Relaxed surfaces of AlCu12 (Im-3)

Miller indices refer to the conventional cell with roughly a = 6.8 Å. A slab's termination, or an adsorbate's site, needn't be the most stable one. Unless it was free, the lattice is the bulk crystal's, which may come from another functional.

A (310) slab with O added as an adsorbate (4 Al, 48 Cu and 1 O atoms), relaxed in RPBE with the first 26 atoms held:
53
Lattice="6.9577 0 0 -3.4788 11.0011 0 0 0 21.793" pbc="T T F"
Cu 0 0.414 6.126
Cu -1.276 7.622 6.116
Cu 1.276 7.622 6.116
Cu 3.479 3.864 6.171
Al 3.479 8.88 6.179
Cu 2.226 1.588 6.311
Cu 4.732 1.588 6.311
Cu -1.3 5.115 6.509
Cu 1.3 5.115 6.509
Cu 0 2.875 6.57
Cu -1.309 10.09 6.702
Cu 1.309 10.09 6.702
Cu 3.479 6.413 6.767
Cu 0 6.883 8.123
Cu 2.175 3.197 8.189
Cu 4.782 3.197 8.189
Cu 3.479 10.405 8.345
Cu -2.214 8.149 8.418
Cu 2.214 8.149 8.418
Al 0 4.42 8.551
Cu 2.19 0.674 8.699
Cu 4.768 0.674 8.699
Cu 0 9.372 8.776
Cu 2.191 5.662 8.907
Cu 4.767 5.662 8.907
Cu 0 1.933 9.027
Cu 3.506 2.351 10.273
Cu 1.309 3.907 10.613
Cu 1.892 9.17 10.628
Cu -2.476 9.852 10.579
Cu 5.76 3.28 10.726
Cu 3.983 7.321 10.663
Cu -0.717 5.693 10.82
Cu -0.526 8.147 10.814
Cu 5.937 0.584 10.86
Cu 3.653 4.836 10.919
Al -0.065 10.846 10.881
Cu 1.36 1.376 11.036
Cu 1.614 6.643 10.992
Cu 4.779 1.869 12.627
Cu 2.648 3.369 12.676
Cu 3.308 8.672 12.668
Cu 0.21 2.674 12.796
Cu 0.68 5.153 12.83
Cu -1.456 6.979 12.901
Cu -1.189 9.483 12.851
Cu 1.265 10.346 12.947
Cu 0.216 0.113 12.952
Cu 5.149 4.317 12.995
Cu 0.917 7.848 12.988
Cu 2.579 0.904 13.16
Al 2.92 6.134 13.177
O 4.399 5.802 14.063

A (310) slab with O added as an adsorbate (4 Al, 48 Cu and 1 O atoms), relaxed in RPBE with the first 26 atoms held:
53
Lattice="6.9577 0 0 -3.4788 11.0011 0 0 0 21.793" pbc="T T F"
Cu 0 0.414 6.126
Cu -1.276 7.622 6.116
Cu 1.276 7.622 6.116
Cu 3.479 3.864 6.171
Al 3.479 8.88 6.179
Cu 2.226 1.588 6.311
Cu 4.732 1.588 6.311
Cu -1.3 5.115 6.509
Cu 1.3 5.115 6.509
Cu 0 2.875 6.57
Cu -1.309 10.09 6.702
Cu 1.309 10.09 6.702
Cu 3.479 6.413 6.767
Cu 0 6.883 8.123
Cu 2.175 3.197 8.189
Cu 4.782 3.197 8.189
Cu 3.479 10.405 8.345
Cu -2.214 8.149 8.418
Cu 2.214 8.149 8.418
Al 0 4.42 8.551
Cu 2.19 0.674 8.699
Cu 4.768 0.674 8.699
Cu 0 9.372 8.776
Cu 2.191 5.662 8.907
Cu 4.767 5.662 8.907
Cu 0 1.933 9.027
Cu 3.479 2.474 10.268
Cu -2.193 9.726 10.395
Cu 2.193 9.726 10.395
Cu 0 6.038 10.502
Cu 1.288 3.718 10.581
Cu 5.669 3.718 10.581
Al 0 10.973 10.717
Cu -2.212 7.245 10.92
Cu 2.212 7.245 10.92
Cu 3.479 5.011 10.957
Cu 1.304 1.202 11.094
Cu 5.653 1.202 11.094
Cu 0 8.516 11.251
Cu 3.479 9.059 12.492
Cu -1.293 5.306 12.565
Cu 1.293 5.306 12.565
Cu 3.479 1.526 12.706
Cu -1.284 10.336 12.766
Cu 1.284 10.336 12.766
Cu 1.248 2.814 12.98
Cu 5.71 2.814 12.98
Cu 0 0.583 13.109
Cu 3.479 3.937 13.144
Al 3.479 6.381 13.159
Cu -1.271 7.828 13.27
Cu 1.271 7.828 13.27
O 3.479 7.843 14.119

A (310) slab (4 Al and 48 Cu atoms), relaxed in RPBE with the first 26 atoms held:
52
Lattice="6.9577 0 0 -3.4788 11.0011 0 0 0 21.793" pbc="T T F"
Cu 0 0.414 6.126
Cu -1.276 7.622 6.116
Cu 1.276 7.622 6.116
Cu 3.479 3.864 6.171
Al 3.479 8.88 6.179
Cu 2.226 1.588 6.311
Cu 4.732 1.588 6.311
Cu -1.3 5.115 6.509
Cu 1.3 5.115 6.509
Cu 0 2.875 6.57
Cu -1.309 10.09 6.702
Cu 1.309 10.09 6.702
Cu 3.479 6.413 6.767
Cu 0 6.883 8.123
Cu 2.175 3.197 8.189
Cu 4.782 3.197 8.189
Cu 3.479 10.405 8.345
Cu -2.214 8.149 8.418
Cu 2.214 8.149 8.418
Al 0 4.42 8.551
Cu 2.19 0.674 8.699
Cu 4.768 0.674 8.699
Cu 0 9.372 8.776
Cu 2.191 5.662 8.907
Cu 4.767 5.662 8.907
Cu 0 1.933 9.027
Cu 3.479 2.31 10.295
Cu 3.87 7.317 10.616
Cu -2.568 9.848 10.616
Cu 5.751 3.224 10.715
Cu 1.286 3.914 10.651
Cu 1.833 9.149 10.678
Cu -0.783 5.65 10.848
Cu -0.632 8.139 10.761
Cu 5.865 0.588 10.884
Cu 3.637 4.784 10.86
Cu 1.486 6.646 10.924
Al -0.138 10.817 10.888
Cu 1.297 1.379 11.044
Cu 4.76 1.901 12.685
Cu 3.281 8.61 12.737
Cu 0.205 2.705 12.832
Cu 2.652 3.467 12.769
Cu -1.615 6.952 12.841
Cu 5.083 4.418 12.912
Cu 0.589 5.211 12.885
Cu 0.818 7.841 12.945
Cu -1.244 9.48 12.861
Cu 0.163 0.106 12.957
Al 2.964 6.074 12.983
Cu 1.213 10.345 12.954
Cu 2.533 0.942 13.14

A (310) slab with CO added as an adsorbate (4 Al, 1 C, 48 Cu and 1 O atoms), relaxed in RPBE with the first 26 atoms held:
54
Lattice="6.9577 0 0 -3.4788 11.0011 0 0 0 21.793" pbc="T T F"
Cu 0 0.414 6.126
Cu -1.276 7.622 6.116
Cu 1.276 7.622 6.116
Cu 3.479 3.864 6.171
Al 3.479 8.88 6.179
Cu 2.226 1.588 6.311
Cu 4.732 1.588 6.311
Cu -1.3 5.115 6.509
Cu 1.3 5.115 6.509
Cu 0 2.875 6.57
Cu -1.309 10.09 6.702
Cu 1.309 10.09 6.702
Cu 3.479 6.413 6.767
Cu 0 6.883 8.123
Cu 2.175 3.197 8.189
Cu 4.782 3.197 8.189
Cu 3.479 10.405 8.345
Cu -2.214 8.149 8.418
Cu 2.214 8.149 8.418
Al 0 4.42 8.551
Cu 2.19 0.674 8.699
Cu 4.768 0.674 8.699
Cu 0 9.372 8.776
Cu 2.191 5.662 8.907
Cu 4.767 5.662 8.907
Cu 0 1.933 9.027
Cu 3.478 2.455 10.256
Cu -2.193 9.719 10.385
Cu 2.194 9.719 10.385
Cu 0.002 6.021 10.525
Cu 1.288 3.709 10.588
Cu 5.667 3.712 10.587
Al 0.001 10.966 10.736
Cu 3.478 4.992 10.941
Cu -2.196 7.243 10.932
Cu 2.2 7.244 10.932
Cu 1.302 1.188 11.099
Cu 5.656 1.19 11.099
Cu 0.001 8.501 11.168
Cu 3.48 8.959 12.542
Cu -1.32 5.29 12.571
Cu 1.325 5.285 12.572
Cu 3.487 1.505 12.718
Cu -1.316 10.277 12.754
Cu 1.318 10.273 12.753
Cu 1.26 2.788 12.984
Cu 5.714 2.794 12.98
Cu -0.001 0.524 13.119
Cu 3.485 3.962 13.147
Al 3.48 6.503 13.133
Cu -1.26 7.761 13.303
Cu 1.261 7.757 13.302
C 0.002 7.739 14.841
O 0.001 7.709 16.009

A (310) slab with CO added as an adsorbate (4 Al, 1 C, 48 Cu and 1 O atoms), relaxed in RPBE with the first 26 atoms held:
54
Lattice="6.9577 0 0 -3.4788 11.0011 0 0 0 21.793" pbc="T T F"
Cu 0 0.414 6.126
Cu -1.276 7.622 6.116
Cu 1.276 7.622 6.116
Cu 3.479 3.864 6.171
Al 3.479 8.88 6.179
Cu 2.226 1.588 6.311
Cu 4.732 1.588 6.311
Cu -1.3 5.115 6.509
Cu 1.3 5.115 6.509
Cu 0 2.875 6.57
Cu -1.309 10.09 6.702
Cu 1.309 10.09 6.702
Cu 3.479 6.413 6.767
Cu 0 6.883 8.123
Cu 2.175 3.197 8.189
Cu 4.782 3.197 8.189
Cu 3.479 10.405 8.345
Cu -2.214 8.149 8.418
Cu 2.214 8.149 8.418
Al 0 4.42 8.551
Cu 2.19 0.674 8.699
Cu 4.768 0.674 8.699
Cu 0 9.372 8.776
Cu 2.191 5.662 8.907
Cu 4.767 5.662 8.907
Cu 0 1.933 9.027
Cu 3.479 2.472 10.25
Cu -2.194 9.742 10.381
Cu 2.193 9.741 10.381
Cu -0.002 6.027 10.517
Cu 1.28 3.712 10.628
Cu 5.679 3.71 10.629
Al -0.001 10.981 10.734
Cu 3.479 5.003 10.94
Cu -2.215 7.258 10.876
Cu 2.213 7.257 10.876
Cu 1.3 1.208 11.106
Cu 5.657 1.208 11.107
Cu -0.001 8.522 11.175
Cu 3.478 9.014 12.534
Cu -1.314 5.32 12.59
Cu 1.309 5.323 12.59
Cu 3.474 1.549 12.698
Cu -1.301 10.303 12.772
Cu 1.3 10.305 12.772
Cu 1.262 2.817 13.09
Cu 5.685 2.813 13.091
Al 3.478 6.539 13.104
Cu 0 0.541 13.203
Cu 3.475 4.001 13.158
Cu -1.278 7.797 13.182
Cu 1.277 7.8 13.183
C -0.002 2.225 14.539
O -0.003 2.159 15.717

A (310) slab with CO added as an adsorbate (4 Al, 1 C, 48 Cu and 1 O atoms), relaxed in RPBE with the first 26 atoms held:
54
Lattice="6.9577 0 0 -3.4788 11.0011 0 0 0 21.793" pbc="T T F"
Cu 0 0.414 6.126
Cu -1.276 7.622 6.116
Cu 1.276 7.622 6.116
Cu 3.479 3.864 6.171
Al 3.479 8.88 6.179
Cu 2.226 1.588 6.311
Cu 4.732 1.588 6.311
Cu -1.3 5.115 6.509
Cu 1.3 5.115 6.509
Cu 0 2.875 6.57
Cu -1.309 10.09 6.702
Cu 1.309 10.09 6.702
Cu 3.479 6.413 6.767
Cu 0 6.883 8.123
Cu 2.175 3.197 8.189
Cu 4.782 3.197 8.189
Cu 3.479 10.405 8.345
Cu -2.214 8.149 8.418
Cu 2.214 8.149 8.418
Al 0 4.42 8.551
Cu 2.19 0.674 8.699
Cu 4.768 0.674 8.699
Cu 0 9.372 8.776
Cu 2.191 5.662 8.907
Cu 4.767 5.662 8.907
Cu 0 1.933 9.027
Cu 3.516 2.314 10.284
Cu 5.686 3.909 10.648
Cu 3.107 7.317 10.599
Cu 2.589 9.859 10.647
Cu 1.238 3.221 10.683
Cu 0.655 8.126 10.735
Cu -1.815 9.153 10.679
Cu 0.789 5.637 10.848
Cu 1.078 0.571 10.913
Cu 3.337 4.782 10.851
Cu -1.467 6.649 10.913
Al 0.146 10.825 10.872
Cu 5.681 1.356 11.079
Cu 2.221 1.927 12.651
Cu 3.686 8.605 12.706
Cu -0.169 2.759 12.793
Cu 4.327 3.474 12.764
Cu 1.622 6.957 12.825
Cu 1.227 9.467 12.829
Cu 1.886 4.43 12.895
Cu -0.581 5.238 12.895
Cu -0.811 7.841 12.938
Cu -1.182 10.35 12.94
Al 4.003 6.08 12.974
Cu 6.835 0.167 13.103
Cu 4.398 0.937 13.133
C 3.416 10.934 14.951
O 3.444 10.805 16.096
